Relaxed point defects in RhSc3O6 (Ia-3)

Each is one defect in a periodic cell, named by the atoms that it adds and removes. Nearby atoms may have rearranged, and its site needn't be the most stable one. Unless it was free, the lattice is the bulk crystal's, which may come from another functional.

One O vacancy (O47Rh8Sc24), relaxed in r2SCAN:
79
Lattice="0 0 -9.7607 0 9.7607 0 9.7607 0 0" pbc="T T T"
Sc 7.325 0.37 -9.756
Sc 7.342 5.235 -9.75
Sc 2.408 4.514 -9.719
Sc 4.863 2.446 -9.367
Sc 0.015 7.326 -9.383
O 0.87 3.584 -8.727
O 6.403 3.706 -8.678
O 8.259 8.599 -8.685
O 3.404 1.128 -8.627
O 8.702 1.512 -8.588
O 1.564 6.113 -8.635
O 5.957 6.391 -8.6
O 3.831 8.231 -8.617
O 1.187 8.717 -8.251
O 6.06 1.069 -8.229
O 3.709 3.807 -8.23
O 8.597 5.969 -8.241
Sc 4.539 9.686 -7.395
Sc 9.422 0.013 -7.316
Rh 7.335 2.432 -7.316
Sc 0.363 4.885 -7.317
Sc 5.229 4.88 -7.33
Rh 7.33 7.323 -7.323
Rh 2.462 7.368 -7.303
Rh 2.61 2.343 -7.127
O 8.593 3.81 -6.381
O 3.729 5.995 -6.391
O 6.067 8.688 -6.388
O 1.207 1.027 -6.332
O 5.932 3.327 -6.051
O 8.696 8.252 -6.053
O 6.401 6.037 -5.953
O 1.101 6.438 -6.037
O 8.276 1.174 -5.949
O 1.526 3.722 -5.92
O 3.438 8.691 -5.923
Sc 0.037 2.451 -5.238
Sc 4.908 7.328 -5.227
Sc 7.333 4.513 -4.888
Sc 2.445 5.259 -4.891
Sc 7.336 9.412 -4.886
Sc 2.372 0.309 -4.833
Sc 4.897 2.516 -4.494
Sc 9.751 7.314 -4.519
O 6.387 1.182 -3.829
O 3.372 3.731 -3.795
O 8.25 6.038 -3.811
O 1.494 8.583 -3.791
O 1.054 1.509 -3.678
O 8.685 3.361 -3.714
O 3.817 6.409 -3.703
O 5.976 8.251 -3.703
O 3.741 1.073 -3.504
O 6.035 3.81 -3.368
O 1.174 5.961 -3.365
O 8.592 8.689 -3.367
Sc 5.253 0.015 -2.456
Rh 2.454 2.436 -2.451
Sc 0.339 0.004 -2.412
Rh 7.314 2.44 -2.445
Sc 4.498 4.89 -2.413
Sc 9.412 4.875 -2.447
Rh 2.443 7.325 -2.432
Rh 7.334 7.316 -2.436
O 1.198 3.783 -1.576
O 8.573 1.072 -1.517
O 6.059 5.943 -1.515
O 3.719 8.712 -1.53
O 5.936 1.515 -1.165
O 3.798 3.367 -1.15
O 8.71 6.387 -1.162
O 1.077 8.256 -1.159
O 1.525 1.18 -1.061
O 8.232 3.714 -1.098
O 3.361 6.056 -1.063
O 6.406 8.599 -1.081
Sc 9.754 2.477 -0.37
Sc 4.9 7.315 -0.388
Sc 2.447 9.42 -0.005
